Relaxed structures: Pnma SrCaSi(100) on Fddd SrN6(113)

3 cells of SrCaSi(100) on 2 of SrN6(113), with [01-1] along [21-1]; the film is strained by +0.2% and −3.0% in the plane and +1.1% along its normal. The learned potential PET-MAD placed the film on the substrate, for up to three pairs of terminations. DFT then relaxed up to 6 Å on each side of the interface, with the rest of the substrate held and the rest of the film rigid, and the same atoms of each slab alone.

The interface (36 Ca, 144 N, 36 Si and 60 Sr atoms), relaxed in r2SCAN+rVV10:
276
Lattice="-2.2655 9.9646 0 -13.0795 0 0 0 0 57.6" pbc="T T F"
N -7.417 2.799 7.219
N -0.877 2.799 7.219
N -12.864 3.178 7.177
N -6.324 3.178 7.177
N -8.532 2.388 7.252
N -1.992 2.388 7.252
N -12.589 7.756 7.49
N -6.05 7.756 7.49
N -9.469 7.784 7.607
N -2.929 7.784 7.607
Sr -11.053 9.799 7.91
Sr -4.514 9.799 7.91
N -12.354 6.812 8.129
N -9.169 6.765 8.074
N -5.814 6.812 8.129
N -2.629 6.765 8.074
Sr -10.609 3.728 8.483
Sr -4.069 3.728 8.483
N -8.866 5.72 8.539
N -2.326 5.72 8.539
N -10.998 1.016 8.619
N -4.458 1.016 8.619
N -12.128 5.865 8.797
N -5.588 5.865 8.797
N -12.093 0.726 8.908
N -5.553 0.726 8.908
N -6.647 0.471 9.229
N -0.107 0.471 9.229
N -11.436 8.819 10.294
N -4.896 8.819 10.294
N -8.981 3.245 10.52
N -2.441 3.245 10.52
N -12.527 8.447 10.497
N -5.987 8.447 10.497
N -12.23 3.28 10.579
N -5.691 3.28 10.579
N -13.615 8.061 10.672
N -7.075 8.061 10.672
Sr -13.893 5.382 10.763
Sr -7.353 5.382 10.763
N -11.999 2.347 11.243
N -5.459 2.347 11.243
N -8.742 2.351 11.238
N -2.202 2.351 11.238
Sr -9.221 9.281 11.684
Sr -2.681 9.281 11.684
N -9.562 6.592 11.791
N -3.022 6.592 11.791
N -11.768 1.39 11.876
N -5.228 1.39 11.876
N -8.498 1.479 11.976
N -1.959 1.479 11.976
N -10.65 6.24 12.038
N -4.111 6.24 12.038
N -11.748 5.903 12.3
N -5.208 5.903 12.3
N -7.708 4.381 13.348
N -1.168 4.381 13.348
N -8.805 4.045 13.61
N -2.266 4.045 13.61
N -14.188 8.872 13.744
N -10.918 8.852 13.715
N -7.648 8.872 13.744
N -4.378 8.852 13.715
N -9.902 3.689 13.845
N -3.363 3.689 13.845
Sr -10.23 1.006 14.004
Sr -3.69 1.006 14.004
N -13.92 7.931 14.398
N -10.65 7.93 14.397
N -7.38 7.931 14.398
N -4.111 7.93 14.397
Sr -12.075 4.891 14.79
Sr -5.535 4.891 14.79
N -12.403 2.208 14.95
N -5.863 2.208 14.95
N -13.653 7.009 15.079
N -10.383 6.989 15.051
N -7.113 7.009 15.079
N -3.843 6.989 15.051
N -6.96 1.851 15.184
N -0.42 1.851 15.184
N -8.057 1.515 15.446
N -1.518 1.515 15.446
N -12.823 9.958 16.494
N -6.283 9.958 16.494
N -13.92 9.621 16.756
N -7.38 9.621 16.756
N -13.767 4.464 16.861
N -10.498 4.484 16.889
N -7.228 4.464 16.861
N -3.958 4.484 16.889
N -15.017 9.265 16.99
N -8.478 9.265 16.99
Sr -8.805 6.582 17.15
Sr -2.265 6.582 17.15
N -13.5 3.542 17.542
N -10.23 3.543 17.543
N -6.96 3.542 17.542
N -3.69 3.543 17.543
Sr -8.385 0.503 17.936
Sr -1.845 0.503 17.936
N -10.978 7.784 18.095
N -4.438 7.784 18.095
N -13.232 2.601 18.196
N -9.962 2.621 18.225
N -6.693 2.601 18.196
N -3.423 2.621 18.225
N -12.075 7.428 18.33
N -5.535 7.428 18.33
N -13.172 7.092 18.592
N -6.633 7.092 18.592
N -9.133 5.57 19.64
N -2.593 5.57 19.64
N -10.21 5.24 19.947
N -3.693 5.256 19.899
N -10.121 0.03 20.015
N -3.583 0.123 19.982
N -6.864 0.178 20.086
N -4.789 4.922 20.132
N -0.315 0.065 20.159
N -11.295 4.893 20.237
Sr -11.649 2.202 20.331
Sr -5.148 2.231 20.368
N -8.886 9.142 20.648
N -12.117 9.082 20.696
N -2.363 9.096 20.834
N -5.616 9.242 20.758
Sr -13.521 6.089 20.948
Sr -6.934 6.13 21.144
N -7.322 3.418 21.2
N -0.791 3.411 21.213
N -8.647 8.152 21.222
N -11.848 8.144 21.349
N -8.379 2.995 21.476
N -1.884 3.101 21.506
N -2.146 8.176 21.534
N -5.386 8.378 21.517
N -9.437 2.595 21.78
N -2.974 2.804 21.821
N -11.931 1.314 22.856
N -5.561 1.307 22.946
N -8.588 5.478 23.063
N -6.619 0.879 23.212
N -13.013 1.034 23.2
N -5.177 5.93 23.231
N -12.821 5.57 23.328
Sr -10.187 7.671 23.376
N -7.672 0.433 23.505
N -1.018 0.744 23.538
Sr -3.924 8.175 23.712
N -8.331 4.575 23.77
N -13.604 4.901 23.88
N -5.041 4.947 23.871
N -7.756 8.206 24.096
Sr -9.859 1.663 24.421
N -12.564 8.806 24.368
N -6.859 8.85 24.41
Sr -3.03 2.168 24.505
N -8.094 3.662 24.465
N -4.89 3.991 24.519
N -1.312 4.243 24.465
N -13.599 8.24 24.461
N -14.614 7.681 24.602
N -5.919 9.498 24.777
N -11.285 3.729 25.218
N -10.854 4.817 25.208
N -10.464 5.922 25.267
Sr -6.284 2.66 26.448
Sr -2.221 5.697 26.649
Sr -11.834 8.671 26.936
Ca -12.895 3.053 27.15
Ca -5.985 9.559 27.304
Ca -9.314 6.252 27.416
Si -3.045 2.633 27.697
Si -8.93 9.297 27.99
Si -12.53 5.937 28.248
Si -11.318 0.915 28.384
Si -4.146 7.582 28.458
Si -7.707 4.229 28.655
Ca -4.902 4.817 29.031
Ca -8.538 1.478 29.067
Ca -14.448 8.144 29.136
Sr -1.355 0.841 29.897
Sr -10.779 4.077 30.113
Sr -7.192 7.413 30.106
Sr -5.288 1.506 30.42
Sr -1.611 4.822 30.493
Sr -11.135 8.104 30.55
Ca -11.187 0.801 31.476
Ca -3.961 7.47 31.485
Ca -7.557 4.122 31.57
Si -8.297 1.273 32.163
Si -4.692 4.595 32.163
Si -14.167 7.916 32.163
Si -13.034 2.935 32.489
Si -9.429 6.256 32.489
Si -5.824 9.578 32.489
Ca -2.814 2.464 33.16
Ca -12.289 5.786 33.16
Ca -8.684 9.107 33.16
Sr -9.979 3.146 34.188
Sr -6.374 6.468 34.188
Sr -2.769 9.789 34.188
Sr -6.058 2.427 34.544
Sr -2.453 5.749 34.544
Sr -11.928 9.07 34.544
Ca -13.218 3.111 35.57
Ca -9.614 6.432 35.57
Ca -6.009 9.754 35.57
Si -3.001 2.641 36.242
Si -12.475 5.962 36.242
Si -8.871 9.284 36.242
Si -11.346 0.978 36.568
Si -7.741 4.3 36.568
Si -4.137 7.621 36.568
Ca -8.484 1.448 37.239
Ca -4.88 4.769 37.239
Ca -14.355 8.091 37.239
Sr -1.319 0.766 38.267
Sr -10.794 4.087 38.267
Sr -7.189 7.409 38.267
Sr -5.239 1.487 38.621
Sr -1.635 4.808 38.621
Sr -11.11 8.13 38.621
Ca -11.158 0.8 39.649
Ca -7.553 4.122 39.649
Ca -3.949 7.444 39.649
Si -8.297 1.273 40.321
Si -4.692 4.595 40.321
Si -14.167 7.916 40.321
Si -13.034 2.935 40.647
Si -9.429 6.256 40.647
Si -5.824 9.578 40.647
Ca -2.814 2.464 41.318
Ca -12.289 5.786 41.318
Ca -8.684 9.107 41.318
Sr -9.979 3.146 42.345
Sr -6.374 6.468 42.345
Sr -2.769 9.789 42.345
Sr -6.058 2.427 42.701
Sr -2.453 5.749 42.701
Sr -11.928 9.07 42.701
Ca -13.218 3.111 43.728
Ca -9.614 6.432 43.728
Ca -6.009 9.754 43.728
Si -3.001 2.641 44.399
Si -12.475 5.962 44.399
Si -8.871 9.284 44.399
Si -11.346 0.978 44.726
Si -7.741 4.3 44.726
Si -4.137 7.621 44.726
Ca -8.48 1.46 45.339
Ca -4.876 4.782 45.339
Ca -14.351 8.104 45.339
Sr -1.311 0.763 46.429
Sr -10.785 4.084 46.429
Sr -7.181 7.406 46.429
Sr -5.233 1.49 46.815
Sr -1.629 4.812 46.815
Sr -11.103 8.133 46.815
Ca -11.092 0.747 47.778
Ca -7.487 4.069 47.778
Ca -3.883 7.39 47.778
Si -8.293 1.312 48.316
Si -4.689 4.633 48.316
Si -14.164 7.955 48.316
Si -13.011 2.903 48.967
Si -9.406 6.225 48.967
Si -5.801 9.546 48.967
Ca -2.979 2.653 49.575
Ca -12.454 5.974 49.575
Ca -8.849 9.296 49.575
Sr -9.995 3.21 50.203
Sr -6.391 6.531 50.203
Sr -2.786 9.853 50.203

The strained slab of Pnma SrCaSi(100) alone (36 Ca, 36 Si and 36 Sr atoms), relaxed in r2SCAN+rVV10:
108
Lattice="-2.2655 9.9646 0 -13.0795 0 0 0 0 38.4" pbc="T T F"
Sr -6.011 2.424 7.435
Sr -2.406 5.745 7.435
Sr -11.88 9.066 7.436
Ca -13.026 2.983 8.028
Ca -9.421 6.305 8.028
Ca -5.816 9.626 8.028
Si -3.016 2.745 8.669
Si -12.491 6.066 8.669
Si -8.885 9.388 8.669
Si -11.336 1.003 9.318
Si -7.731 4.325 9.318
Si -4.127 7.646 9.319
Ca -8.54 1.575 9.845
Ca -4.935 4.896 9.846
Ca -14.411 8.218 9.845
Sr -1.324 0.838 10.802
Sr -10.799 4.16 10.801
Sr -7.194 7.48 10.801
Sr -5.241 1.558 11.226
Sr -1.635 4.881 11.226
Sr -11.111 8.203 11.227
Ca -11.161 0.87 12.286
Ca -7.556 4.191 12.286
Ca -3.951 7.513 12.286
Si -8.282 1.337 12.919
Si -4.677 4.659 12.919
Si -14.152 7.98 12.919
Si -13.018 2.999 13.245
Si -9.414 6.32 13.245
Si -5.809 9.642 13.245
Ca -2.799 2.528 13.917
Ca -12.273 5.85 13.917
Ca -8.669 9.171 13.917
Sr -9.963 3.21 14.944
Sr -6.359 6.532 14.944
Sr -2.754 9.853 14.944
Sr -6.043 2.491 15.3
Sr -2.438 5.813 15.3
Sr -11.913 9.134 15.3
Ca -13.203 3.175 16.326
Ca -9.599 6.496 16.326
Ca -5.994 9.818 16.326
Si -2.985 2.705 16.998
Si -12.46 6.026 16.998
Si -8.855 9.348 16.998
Si -11.331 1.042 17.324
Si -7.726 4.364 17.324
Si -4.121 7.685 17.324
Ca -8.469 1.512 17.994
Ca -4.864 4.833 17.994
Ca -14.339 8.155 17.994
Sr -1.304 0.83 19.022
Sr -10.779 4.151 19.022
Sr -7.174 7.473 19.022
Sr -5.224 1.551 19.377
Sr -1.619 4.872 19.377
Sr -11.094 8.194 19.377
Ca -11.143 0.864 20.405
Ca -7.538 4.186 20.405
Ca -3.934 7.508 20.405
Si -8.282 1.337 21.076
Si -4.677 4.659 21.076
Si -14.152 7.98 21.076
Si -13.018 2.999 21.403
Si -9.414 6.32 21.403
Si -5.809 9.642 21.403
Ca -2.799 2.528 22.074
Ca -12.273 5.85 22.074
Ca -8.669 9.171 22.074
Sr -9.963 3.21 23.101
Sr -6.359 6.532 23.101
Sr -2.754 9.853 23.101
Sr -6.043 2.491 23.457
Sr -2.438 5.813 23.457
Sr -11.913 9.134 23.457
Ca -13.203 3.175 24.483
Ca -9.599 6.496 24.483
Ca -5.994 9.818 24.483
Si -2.985 2.705 25.155
Si -12.46 6.026 25.155
Si -8.855 9.348 25.155
Si -11.331 1.042 25.482
Si -7.726 4.364 25.482
Si -4.121 7.685 25.482
Ca -8.465 1.524 26.095
Ca -4.861 4.846 26.095
Ca -14.335 8.168 26.095
Sr -1.295 0.827 27.185
Sr -10.77 4.148 27.185
Sr -7.166 7.47 27.185
Sr -5.218 1.554 27.571
Sr -1.613 4.876 27.571
Sr -11.088 8.197 27.571
Ca -11.077 0.811 28.534
Ca -7.472 4.133 28.534
Ca -3.867 7.454 28.534
Si -8.278 1.376 29.072
Si -4.674 4.697 29.072
Si -14.148 8.019 29.072
Si -12.995 2.967 29.722
Si -9.391 6.289 29.722
Si -5.786 9.61 29.722
Ca -2.964 2.717 30.331
Ca -12.438 6.038 30.331
Ca -8.834 9.36 30.331
Sr -9.98 3.274 30.958
Sr -6.375 6.595 30.958
Sr -2.771 9.917 30.958
